Relaxed surfaces of Nb4Pt2N3 (P-3m1)

Miller indices refer to the conventional cell with roughly a = 3.0 Å, c = 14.6 Å. A slab's termination, or an adsorbate's site, needn't be the most stable one. Unless it was free, the lattice is the bulk crystal's, which may come from another functional.

A (0001) slab (3 N, 4 Nb and 2 Pt atoms), relaxed in RPBE:
9
Lattice="2.9742 0 0 -1.4871 2.5757 0 0 0 27.6292" pbc="T T F"
Pt 1.487 0.859 7.421
Nb 0 1.717 9.604
N 0 0 11.039
Nb 1.487 0.859 12.406
N 0 0 13.815
Nb 0 1.717 15.224
N 0 0 16.59
Nb 1.487 0.859 18.025
Pt 0 1.717 20.208

A (0001) slab with F added as an adsorbate (1 F, 9 N, 12 Nb and 6 Pt atoms), relaxed in RPBE with the first 21 atoms held:
28
Lattice="0 5.1515 0 -4.4613 2.5757 0 0 0 27.6292" pbc="T T F"
Pt -1.487 0.859 6.171
Pt -2.974 3.434 6.171
Pt 0 3.434 6.171
Nb -2.974 1.717 8.354
Nb 0 1.717 8.354
Nb -1.487 4.293 8.354
N 0 0 9.789
N -1.487 2.576 9.789
N -2.974 5.151 9.789
Nb -1.487 0.859 11.156
Nb -2.974 3.434 11.156
Nb 0 3.434 11.156
N 0 0 12.565
N -1.487 2.576 12.565
N -2.974 5.151 12.565
Nb -2.974 1.717 13.974
Nb 0 1.717 13.974
Nb -1.487 4.293 13.974
N 0 0 15.34
N -1.487 2.576 15.34
N -2.974 5.151 15.34
Nb -1.458 0.875 16.778
Nb 0 3.401 16.778
Nb -3.003 3.451 16.778
Pt -2.974 1.717 18.957
Pt 0 1.717 18.959
Pt -1.487 4.293 18.957
F 0 1.717 20.986

A (0001) slab with F added as an adsorbate (1 F, 9 N, 12 Nb and 6 Pt atoms), relaxed in RPBE with the first 21 atoms held:
28
Lattice="0 5.1515 0 -4.4613 2.5757 0 0 0 27.6292" pbc="T T F"
Pt -1.487 0.859 6.171
Pt -2.974 3.434 6.171
Pt 0 3.434 6.171
Nb -2.974 1.717 8.354
Nb 0 1.717 8.354
Nb -1.487 4.293 8.354
N 0 0 9.789
N -1.487 2.576 9.789
N -2.974 5.151 9.789
Nb -1.487 0.859 11.156
Nb -2.974 3.434 11.156
Nb 0 3.434 11.156
N 0 0 12.565
N -1.487 2.576 12.565
N -2.974 5.151 12.565
Nb -2.974 1.717 13.974
Nb 0 1.717 13.974
Nb -1.487 4.293 13.974
N 0 0 15.34
N -1.487 2.576 15.34
N -2.974 5.151 15.34
Nb -1.511 0.872 16.782
Nb -2.946 3.448 16.778
Nb -4.459 5.979 16.778
Pt -2.974 1.717 18.944
Pt -4.456 4.279 18.945
Pt -1.472 4.296 18.945
F -4.446 2.567 20.702
